Relaxed surfaces of Sr2C3 (I-43d)

Miller indices refer to the conventional cell with roughly a = 8.9 Å. A slab's termination, or an adsorbate's site, needn't be the most stable one. Unless it was free, the lattice is the bulk crystal's, which may come from another functional.

A (211) slab (36 C and 24 Sr atoms), relaxed in PBEsol with the first 20 atoms held:
60
Lattice="7.6878 0 0 0 12.5541 0 0 0 25.7006" pbc="T T F"
Sr 4.833 8.699 11.324
Sr 0.989 10.132 11.324
Sr 2.158 3.139 11.738
Sr 6.002 3.139 11.738
C 1.012 0.329 11.928
C 4.856 5.948 11.928
C 0.269 1.24 12.453
C 4.113 5.037 12.453
C 7.419 8.176 12.834
C 3.575 10.656 12.834
C 4.113 1.569 13.024
C 0.269 4.708 13.024
Sr 2.27 6.993 13.136
Sr 6.114 11.838 13.136
C 6.675 9.086 13.359
C 2.831 9.745 13.359
C 4.856 1.569 14.075
C 1.012 4.708 14.075
Sr 2.27 0 14.377
Sr 6.114 6.277 14.377
Sr 2.8 1.942 7.808
Sr 6.644 4.335 7.808
Sr 7.158 9.232 8.089
Sr 3.314 9.599 8.089
C 5.016 7.594 8.298
C 1.172 11.237 8.298
C 5.942 6.777 8.631
C 2.098 12.054 8.631
C 0.819 2.972 9.282
C 4.663 3.305 9.282
Sr 7.298 0.546 9.438
Sr 3.454 5.731 9.438
C 4.888 2.053 9.518
C 1.044 4.224 9.518
C 1.441 8.183 9.472
C 5.285 10.648 9.472
C 2.29 7.953 10.42
C 6.134 10.878 10.42
Sr 7.508 6.312 10.748
Sr 3.664 12.519 10.748
Sr 7.499 2.416 14.978
Sr 3.655 3.861 14.978
Sr 0.738 9.328 15.568
Sr 4.582 9.504 15.568
C 2.629 7.396 15.763
C 6.473 11.435 15.763
C 3.489 6.458 15.902
C 7.333 12.373 15.902
C 2.345 1.868 16.215
C 6.189 4.409 16.215
C 6.356 7.899 16.633
C 2.512 10.933 16.633
Sr 4.89 0.918 16.841
Sr 1.046 5.359 16.841
C 1.93 2.859 16.906
C 5.774 3.418 16.906
C 7.166 7.345 17.434
C 3.323 11.486 17.434
Sr 1.164 0.362 17.932
Sr 5.008 5.915 17.932

A (211) slab (36 C and 24 Sr atoms), relaxed in PBEsol with the first 20 atoms held:
60
Lattice="7.6878 0 0 0 12.5541 0 0 0 25.8587" pbc="T T F"
Sr 3.44 9.416 11.324
Sr 7.284 9.416 11.324
C 6.138 6.606 11.514
C 2.294 12.225 11.514
C 5.394 7.517 12.04
C 1.55 11.314 12.04
C 4.856 1.899 12.42
C 1.012 4.378 12.42
C 1.55 7.846 12.61
C 5.394 10.985 12.61
Sr 7.395 0.716 12.723
Sr 3.552 5.561 12.723
C 4.113 2.809 12.946
C 0.269 3.468 12.946
C 2.294 7.846 13.662
C 6.138 10.985 13.662
Sr 3.552 0 13.963
Sr 7.395 6.277 13.963
Sr 4.833 8.699 14.535
Sr 0.989 10.132 14.535
C 2.396 1.308 7.544
C 6.24 4.969 7.544
Sr 4.561 3 7.647
Sr 0.717 3.277 7.647
C 3.033 1.01 8.602
C 6.877 5.267 8.602
Sr 4.781 7.027 8.938
Sr 0.937 11.804 8.938
C 6.555 1.841 9.019
C 2.712 4.436 9.019
C 2.355 8.238 9.123
C 6.199 10.593 9.123
C 1.541 9.175 9.345
C 5.385 9.656 9.345
C 7.4 1.598 9.952
C 3.556 4.679 9.952
Sr 4.855 0.011 10.249
Sr 1.011 6.266 10.249
Sr 2.269 2.359 10.922
Sr 6.113 3.918 10.922
Sr 5.844 3.08 14.98
Sr 2 3.197 14.98
C 1.077 0.44 15.086
C 4.921 5.837 15.086
C 0.275 1.061 15.891
C 4.119 5.216 15.891
C 7.422 8.037 15.918
C 3.578 10.794 15.918
Sr 2.285 7.206 16.428
C 6.907 9.081 16.432
C 3.063 9.75 16.432
Sr 6.129 11.625 16.428
C 3.757 1.979 16.472
C 7.601 4.298 16.472
C 4.784 1.299 16.846
C 0.94 4.978 16.846
Sr 6.234 6.293 17.497
Sr 2.39 12.538 17.497
Sr 6.989 2.266 18.109
Sr 3.145 4.011 18.109

A (321) slab (60 C and 40 Sr atoms), relaxed in PBEsol with the first 40 atoms held:
100
Lattice="7.6878 0 0 -2.5626 19.1767 0 0 0 28.346" pbc="T T F"
C 4.113 13.068 11.874
C -2.294 17.862 11.874
C 0.269 13.715 11.998
C 4.856 3.408 12.247
Sr 4.833 6.224 12.174
Sr 3.552 15.812 12.174
Sr 3.552 10.117 12.341
Sr 0.989 7.63 12.445
C 1.55 18.077 12.496
C 4.113 2.414 12.591
C 0.269 1.983 13.089
Sr -0.292 16.281 13.528
C 2.294 17.879 13.529
Sr 2.27 4.206 13.631
C -0.269 5.424 13.558
C 1.012 10.218 13.558
Sr -1.685 13.013 13.902
Sr 2.158 13.013 13.902
C 3.575 7.859 14.026
C 1.012 1.784 14.122
C 6.675 6.219 14.246
C 0.269 11.013 14.246
C 2.831 6.866 14.371
Sr 6.114 8.963 14.547
Sr 4.833 18.552 14.547
C 4.856 15.735 14.62
Sr 6.114 3.268 14.714
Sr 3.552 0.781 14.817
C 4.113 11.229 14.868
C 4.113 14.742 14.964
C 0.269 14.311 15.462
C 3.575 3.369 15.93
Sr 2.27 9.432 15.9
C 4.856 11.03 15.901
C -0.269 17.752 15.93
Sr 2.27 16.534 16.004
Sr 0.877 6.164 16.274
Sr 4.721 6.164 16.274
C 6.138 1.01 16.399
C 1.012 14.112 16.494
Sr 6.576 2.417 8.073
Sr 4.838 17.738 8.847
C 5.359 0.182 8.941
C 4.951 5.68 8.953
C 5.827 4.751 9.06
C 0.837 0.96 9.225
Sr -0.572 7.352 9.16
Sr 3.258 7.692 9.239
C 3.96 15.117 9.219
C 4.552 1.098 9.335
C 2.909 15.824 9.32
C 1.161 9.352 9.643
C 0.914 2.157 9.682
Sr 3.401 3.524 9.841
Sr 2.436 13.07 9.874
Sr 1.016 17.447 9.857
Sr -1.386 14.438 10.04
C 1.992 10.211 10.092
C 1.406 6.05 10.281
C 5.242 8.5 10.763
C 2.285 5.632 11.137
Sr -0.249 4.032 11.182
C -1.586 16.998 11.209
Sr -0.391 10.92 11.257
C 5.014 12.313 11.371
Sr 2.102 0.689 11.639
Sr 6.033 0.7 11.602
C 6.149 8.541 11.684
C 1.141 14.641 11.852
C -1.092 18.413 16.68
C 2.87 3.998 16.811
Sr 0.996 2.062 16.865
Sr -0.198 11.696 16.939
C 5.27 0.222 16.957
C 6.636 4.371 17.028
C -1.046 7.99 17.011
Sr -1.531 15.641 17.082
Sr 3.647 13.083 17.188
C -0.318 9.013 17.256
C 3.098 7.827 17.843
C -0.284 4.265 18.035
C 2.323 10.919 18.076
Sr 4.954 2.676 18.187
C 2.61 6.802 18.429
Sr 4.835 9.782 18.369
C 3.486 15.491 18.471
C -1.481 13.405 18.604
C 2.804 16.552 18.729
Sr 4.732 18.631 18.717
Sr 0.791 18.388 18.755
C 1.925 11.664 19.033
C 5.707 12.291 18.974
Sr 1.108 14.209 19.268
C 1.555 1.337 19.377
C 2.704 1.882 19.39
Sr 1.891 4.451 19.369
Sr 1.137 8.938 19.42
C -1.351 16.899 19.688
C -0.412 16.121 20.043
Sr 5.028 14.751 20.413

A (110) slab (24 C and 16 Sr atoms), relaxed in PBEsol with the first 15 atoms held:
40
Lattice="7.6878 0 0 -2.5626 7.2481 0 0 0 27.6248" pbc="T T F"
Sr 6.114 3.211 11.692
C 0.269 5.246 12.078
Sr 0.877 0 12.408
Sr 4.721 0 12.408
C 4.113 5.246 12.737
Sr 2.27 3.211 13.124
C 4.856 4.72 13.648
C 6.675 1.286 13.977
C -0.269 2.338 13.977
C 2.831 0.716 14.306
Sr -0.292 5.023 14.83
C 3.575 0.19 15.217
Sr 4.833 2.639 15.546
Sr 3.552 6.263 15.546
C 2.294 3.814 15.876
C 2.013 6.104 7.727
C 1.984 4.85 7.865
Sr 5.132 1.329 8.424
C -1.103 3.476 8.711
C 5.51 4.007 9.106
Sr -0.297 6.046 9.092
Sr 1.258 2.644 9.205
C -0.006 0.221 9.773
Sr 3.47 5.202 9.997
C 3.228 1.062 10.279
C 6.752 0.722 10.493
C 3.445 2.099 11.01
C 0.901 4.59 11.164
Sr 1.056 1.35 16.275
C 1.481 4.223 16.8
C -1.67 5.853 16.962
C 6.134 1.059 17.463
C 5.123 5.07 17.47
Sr 1.168 6.816 17.87
C 5.35 1.874 18.077
Sr -0.548 3.776 18.684
Sr 3.356 3.484 18.776
C 2.018 1.134 18.895
C 1.141 1.967 19.293
Sr 4.867 7.029 19.399

A (310) slab (48 C and 32 Sr atoms), relaxed in PBEsol with the first 35 atoms held:
80
Lattice="8.8771 0 0 -4.4385 14.0359 0 0 0 26.2472" pbc="T T F"
C -2.219 7.572 10.949
C 0 10.267 11.356
Sr 0.506 2.167 11.529
C 6.658 2.66 11.651
Sr 3.932 3.127 11.85
Sr -2.726 10.145 11.85
C 0 11.489 11.763
C 0.466 4.913 11.911
C 1.754 4.913 11.911
Sr 3.932 6.698 11.972
Sr 1.713 13.716 11.972
C 4.439 12.372 12.058
C -2.219 7.165 12.171
Sr 0.506 7.659 12.292
C 4.439 13.594 12.465
C 6.658 2.253 12.873
Sr -1.713 13.395 12.933
C 2.685 9.123 13.314
C 3.973 9.123 13.314
Sr 7.164 4.851 13.696
C 2.219 1.958 13.756
C 4.439 4.653 14.163
Sr 0.506 10.588 14.336
C -2.219 11.081 14.458
C 4.439 5.874 14.571
Sr 1.713 4.531 14.657
Sr 3.932 11.549 14.657
C 0.466 13.334 14.718
C 1.754 13.334 14.718
Sr 8.371 1.083 14.779
Sr 6.151 8.101 14.779
C 0 6.758 14.865
C 2.219 1.551 14.978
Sr 4.945 2.044 15.099
C 0 7.98 15.272
C -1.453 6.692 7.709
C -0.276 6.275 7.88
Sr 2.614 1.876 8.163
Sr 5.258 7.922 8.469
C 0.093 1.799 8.822
C -2.374 10.467 8.844
Sr 6.286 2.047 9.006
C 0.184 3.065 8.99
Sr -0.264 8.716 9.044
C 4.197 3.821 9.071
Sr 1.843 5.334 9.126
C 1.971 13.547 9.14
Sr -0.472 12.373 9.229
C 5.326 10.516 9.324
C 2.145 12.294 9.286
Sr -4.159 13.185 9.378
C 2.962 7.864 9.499
C 4.578 4.859 9.724
Sr -1.601 5.136 10.042
C 1.884 7.796 10.176
C 2.576 0.258 10.276
C 3.663 0.831 10.687
Sr 2.874 10.312 10.772
C -2.325 10.63 15.673
C -0.597 3.486 15.858
Sr 2.807 7.988 15.909
C 7.084 3.692 16.309
Sr -1.651 13.144 16.375
C 1.554 10.306 16.803
C 2.812 10.548 16.776
C 4.557 13.298 17.018
Sr 4.829 4.994 17.244
C 2.269 5.886 17.294
Sr -0.345 5.723 17.406
C 5.347 7.976 17.372
Sr 1.718 12.941 17.397
C 8.476 0.349 17.487
C 2.126 4.635 17.474
Sr -0.71 9.386 17.492
Sr 1.782 2.121 17.636
C 4.405 0.985 17.696
C 6.378 7.303 17.692
C 4.53 2.252 17.814
Sr 5.01 10.661 17.933
Sr 7.001 2.26 18.585
